Relaxed structures from a DFT study of Al substituting for Ir at the Σ3 (111)[1-10] symmetric tilt grain boundary in CsCl-type IrAl

They can include metastable forms and reference structures, such as a clean host or a free molecule. Learned potentials proposed many of the starting structures, and made any amorphous part.

A slab (64 Al and 64 Ir atoms), relaxed in r2SCAN with the first 20 atoms held:
128
Lattice="8.4672 0 0 4.2336 7.3328 0 0 0 40.12" pbc="T T F"
Al 5.289 1.839 17.598
Al 9.523 1.839 17.598
Al 7.406 5.506 17.598
Al 11.639 5.506 17.598
Ir 3.172 3.061 18.259
Ir 7.406 3.061 18.259
Ir 5.289 6.728 18.259
Ir 9.523 6.728 18.259
Al 3.172 0.617 19.563
Al 7.406 0.617 19.563
Al 5.289 4.283 19.563
Al 9.523 4.283 19.563
Ir 3.172 3.061 20.841
Ir 7.406 3.061 20.841
Ir 5.289 6.728 20.841
Ir 9.523 6.728 20.841
Al 5.289 1.839 21.519
Al 9.523 1.839 21.519
Al 7.406 5.506 21.519
Al 11.639 5.506 21.519
Ir 7.406 0.647 6.525
Ir 5.315 4.27 6.526
Ir 9.496 4.27 6.526
Al 11.639 5.505 7.025
Al 1.082 1.824 7.105
Al 5.262 1.824 7.105
Al 7.406 5.538 7.103
Ir 3.172 3.036 8.038
Ir 5.31 6.74 8.039
Ir 9.502 6.74 8.039
Ir 7.406 3.062 8.084
Al 3.172 0.616 8.681
Al 7.406 0.616 8.903
Al 5.288 4.283 8.903
Al 9.523 4.283 8.903
Ir 1.066 1.833 9.767
Ir 5.278 1.833 9.767
Ir 7.406 5.518 9.766
Ir 11.639 5.505 9.8
Al 3.172 3.054 10.56
Al 7.406 3.061 10.573
Al 5.295 6.73 10.561
Al 9.517 6.73 10.561
Ir 3.172 0.617 11.465
Ir 7.406 0.623 11.489
Ir 5.294 4.28 11.489
Ir 9.517 4.28 11.489
Al 5.285 1.837 12.321
Al 9.526 1.837 12.321
Al 7.406 5.509 12.32
Al 11.639 5.505 12.331
Ir 3.172 3.063 13.176
Ir 7.406 3.061 13.187
Ir 5.287 6.726 13.177
Ir 9.524 6.726 13.177
Al 3.172 0.617 14.047
Al 7.406 0.618 14.064
Al 5.29 4.282 14.064
Al 9.522 4.282 14.064
Ir 5.288 1.838 14.894
Ir 9.524 1.838 14.894
Ir 7.406 5.508 14.894
Ir 11.639 5.506 14.896
Al 3.172 3.06 15.762
Al 7.406 3.061 15.764
Al 5.29 6.728 15.762
Al 9.522 6.728 15.762
Ir 3.172 0.618 16.582
Ir 7.406 0.618 16.585
Ir 5.289 4.284 16.585
Ir 9.523 4.284 16.585
Ir 3.173 0.617 22.523
Ir 7.406 0.617 22.522
Ir 5.289 4.283 22.522
Ir 9.523 4.283 22.522
Al 3.172 3.059 23.339
Al 7.406 3.059 23.339
Al 5.289 6.726 23.338
Al 9.523 6.726 23.338
Ir 5.289 1.838 24.216
Ir 9.523 1.838 24.216
Ir 7.406 5.504 24.212
Ir 11.64 5.503 24.216
Al 3.173 0.616 25.049
Al 7.406 0.614 25.048
Al 5.288 4.28 25.049
Al 9.524 4.28 25.049
Ir 3.173 3.058 25.93
Ir 7.406 3.056 25.927
Ir 5.288 6.725 25.927
Ir 9.524 6.725 25.927
Al 5.288 1.836 26.793
Al 9.524 1.836 26.793
Al 7.406 5.502 26.77
Al 11.64 5.5 26.793
Ir 3.173 0.61 27.636
Ir 7.406 0.612 27.64
Ir 5.291 4.28 27.637
Ir 9.521 4.28 27.637
Al 3.173 3.056 28.516
Al 7.406 3.053 28.512
Al 5.286 6.725 28.513
Al 9.526 6.725 28.513
Ir 7.406 5.5 29.323
Ir 1.061 1.836 29.353
Ir 5.285 1.836 29.353
Ir 3.173 5.495 29.353
Al 7.406 0.611 30.25
Al 3.173 0.621 30.277
Al 5.281 4.273 30.277
Al 9.532 4.273 30.277
Ir 7.406 3.041 31.03
Ir 3.173 3.056 31.042
Ir 5.278 6.729 31.03
Ir 9.535 6.729 31.03
Al 7.406 5.499 31.866
Al 1.061 1.836 32.16
Al 5.285 1.836 32.16
Al 3.173 5.496 32.163
Ir 7.407 0.613 32.748
Ir 3.173 0.636 32.786
Ir 5.268 4.266 32.786
Ir 9.545 4.266 32.785
Al 3.173 3.057 33.615
Al 7.406 3.023 33.698
Al 5.254 6.738 33.705
Al 9.559 6.738 33.705
Ir 7.407 5.506 34.212
